Relaxed structures: Cmcm ZrSi(010) on Fm-3m TiC(100)

5 cells of ZrSi(010) on 8 of TiC(100), with [201] along [001]; the film is strained by +3.2% and +2.8% in the plane and −1.0% along its normal. The learned potential PET-MAD placed the film on the substrate, for up to three pairs of terminations. DFT then relaxed up to 6 Å on each side of the interface, with the rest of the substrate held and the rest of the film rigid, and the same atoms of each slab alone.

The interface (48 C, 30 Si, 48 Ti and 30 Zr atoms), relaxed in r2SCAN+rVV10:
156
Lattice="6.1178 6.1178 0 -6.1178 6.1178 0 0 0 40.32" pbc="T T F"
C -0.001 0 7.312
C -3.06 3.059 7.312
C -0.001 3.059 7.312
C 3.058 3.059 7.312
C -3.06 6.118 7.312
C -0.001 6.118 7.312
C 3.058 6.118 7.312
C -0.001 9.177 7.312
Ti -1.531 1.53 7.412
Ti 1.528 1.53 7.412
Ti -4.59 4.589 7.412
Ti -1.531 4.589 7.412
Ti 1.528 4.589 7.412
Ti 4.587 4.589 7.412
Ti -1.531 7.648 7.412
Ti 1.528 7.648 7.412
Ti -0.001 0.002 9.501
C 1.528 1.529 9.485
Ti -3.06 3.061 9.501
Ti -0.001 3.061 9.501
Ti 3.058 3.061 9.501
C -1.531 4.588 9.485
C 1.528 4.588 9.485
C 4.587 4.588 9.485
Ti -3.06 6.12 9.501
Ti -0.001 6.12 9.501
Ti 3.058 6.12 9.501
C -1.531 7.647 9.485
C 1.528 7.647 9.485
C 4.587 7.647 9.485
Ti -0.001 9.178 9.501
C 1.528 10.706 9.485
C 0 -0.001 11.638
Ti -1.53 1.532 11.646
Ti 1.528 1.532 11.646
C -3.059 3.058 11.638
C 0 3.058 11.638
C 3.059 3.058 11.638
Ti -4.589 4.591 11.646
Ti -1.53 4.591 11.646
Ti 1.528 4.591 11.646
Ti 4.587 4.591 11.646
C -3.059 6.117 11.638
C 0 6.117 11.638
C 3.058 6.117 11.638
Ti -1.53 7.65 11.646
Ti 1.528 7.649 11.646
C 0 9.176 11.638
C -1.53 1.531 13.82
C 1.525 1.533 13.823
Ti -3.062 3.065 13.773
Ti 0.004 3.07 13.784
Ti 3.048 3.064 13.785
C -4.589 4.59 13.803
C -1.528 4.593 13.822
C 1.529 4.59 13.813
C 4.585 4.586 13.822
Ti -3.064 6.118 13.774
Ti 0.009 6.115 13.785
Ti 3.054 6.109 13.784
C -1.53 7.648 13.821
C 1.532 7.646 13.823
Ti 0.004 9.179 13.774
Ti 0.001 12.232 13.773
Ti -1.53 1.53 15.851
Ti 1.508 1.533 15.911
Ti -4.589 4.589 15.889
Ti -1.527 4.609 15.909
Ti 1.529 4.589 15.94
Ti -1.53 7.648 15.856
Ti 1.549 7.646 15.911
Ti -1.534 10.688 15.909
C -0.011 3.047 16.001
C -3.039 3.065 15.965
C -3.066 6.138 15.962
C -0.015 6.128 16.001
C 3.068 6.131 16.001
C 6.096 6.113 15.965
C -3.045 9.168 16.001
C 0.005 9.158 15.962
Ti -3.03 3.186 17.993
Ti -3.181 6.148 17.991
Ti 0.12 9.148 17.991
Ti -0.03 12.111 17.993
Ti 0.056 3.075 18.068
Ti 3.048 3.109 18.068
C 1.529 4.589 18.082
Ti 0.009 6.069 18.068
Ti 3.002 6.104 18.068
C -4.589 4.589 18.165
C 1.469 1.506 18.425
C -1.55 4.639 18.422
C 1.589 7.673 18.425
C -1.51 10.657 18.421
C -1.53 7.649 18.9
C -1.53 1.53 18.954
Si 1.529 4.589 19.984
Si 0.213 1.148 20.058
Si -1.915 5.898 20.054
Si 2.845 8.03 20.058
Si -1.145 9.399 20.054
Zr -4.59 4.589 20.531
Zr -1.073 3.429 20.664
Zr 4.131 5.749 20.664
Zr 0.36 7.198 20.658
Zr -3.419 8.098 20.658
Zr 0.313 0.922 22.758
Zr 1.529 4.59 22.771
Zr -2.144 5.802 22.755
Zr 2.744 8.258 22.758
Zr -0.917 9.495 22.755
Si -0.92 3.371 23.397
Si -4.589 4.59 23.364
Si 3.977 5.808 23.397
Si 0.303 7.035 23.399
Si -3.364 8.262 23.398
Si 0.917 2.754 24.915
Si -2.754 3.978 24.915
Si 2.14 6.425 24.915
Si -1.53 7.649 24.915
Si -0.307 11.319 24.915
Zr -1.53 1.531 25.555
Zr 3.364 3.978 25.555
Zr -0.307 5.201 25.555
Zr -3.977 6.425 25.555
Zr 0.917 8.872 25.555
Zr 0.916 2.753 27.65
Zr -2.755 3.976 27.65
Zr 2.14 6.423 27.65
Zr -1.531 7.647 27.65
Zr -0.307 11.318 27.65
Si 3.364 3.977 28.292
Si -0.307 5.2 28.292
Si -3.978 6.424 28.292
Si 4.587 7.647 28.292
Si 0.917 8.871 28.292
Si 0.306 0.92 29.851
Si 1.529 4.59 29.851
Si -2.142 5.814 29.851
Si 2.753 8.261 29.851
Si -0.918 9.485 29.851
Zr -0.917 3.366 30.408
Zr -4.588 4.589 30.408
Zr 3.977 5.813 30.408
Zr 0.307 7.036 30.408
Zr -3.364 8.26 30.408
Zr 0.306 0.915 32.617
Zr 1.53 4.586 32.617
Zr -2.141 5.81 32.617
Zr 2.753 8.257 32.617
Zr -0.917 9.48 32.617
Si -0.917 3.362 33.084
Si 3.977 5.809 33.084
Si 0.306 7.033 33.084
Si -3.364 8.257 33.084
Si 1.53 10.704 33.084

The strained slab of Cmcm ZrSi(010) alone (30 Si and 30 Zr atoms), relaxed in r2SCAN+rVV10:
60
Lattice="6.1178 6.1178 0 -6.1178 6.1178 0 0 0 26.88" pbc="T T F"
Si 0.306 0.918 6.924
Si 1.529 4.588 6.924
Si -2.141 5.812 6.924
Si 2.753 8.259 6.924
Si -0.918 9.483 6.924
Zr -0.918 3.365 7.401
Zr -4.589 4.589 7.401
Zr 3.976 5.812 7.401
Zr 0.306 7.036 7.401
Zr -3.365 8.259 7.401
Zr 0.305 0.919 9.618
Zr 1.529 4.589 9.618
Zr -2.142 5.813 9.618
Zr 2.752 8.26 9.618
Zr -0.918 9.484 9.618
Si -0.918 3.366 10.174
Si -4.589 4.589 10.174
Si 3.976 5.813 10.174
Si 0.305 7.037 10.174
Si -3.366 8.26 10.174
Si 0.916 2.754 11.752
Si -2.754 3.978 11.752
Si 2.14 6.425 11.752
Si -1.531 7.649 11.752
Si -0.307 11.319 11.752
Zr -1.531 1.531 12.392
Zr 3.364 3.978 12.392
Zr -0.307 5.202 12.392
Zr -3.978 6.425 12.392
Zr 0.917 8.872 12.392
Zr 0.916 2.753 14.487
Zr -2.755 3.977 14.487
Zr 2.139 6.424 14.487
Zr -1.532 7.647 14.487
Zr -0.308 11.318 14.487
Si 3.363 3.977 15.129
Si -0.308 5.2 15.129
Si -3.978 6.424 15.129
Si 4.587 7.647 15.129
Si 0.916 8.871 15.129
Si 0.305 0.92 16.688
Si 1.529 4.591 16.688
Si -2.142 5.814 16.688
Si 2.752 8.261 16.688
Si -0.918 9.485 16.688
Zr -0.917 3.366 17.245
Zr -4.588 4.589 17.245
Zr 3.977 5.813 17.245
Zr 0.306 7.036 17.245
Zr -3.365 8.26 17.245
Zr 0.306 0.916 19.454
Zr 1.529 4.586 19.454
Zr -2.141 5.81 19.454
Zr 2.753 8.257 19.454
Zr -0.918 9.48 19.454
Si -0.918 3.362 19.921
Si 3.976 5.809 19.921
Si 0.306 7.033 19.921
Si -3.365 8.257 19.921
Si 1.529 10.704 19.921
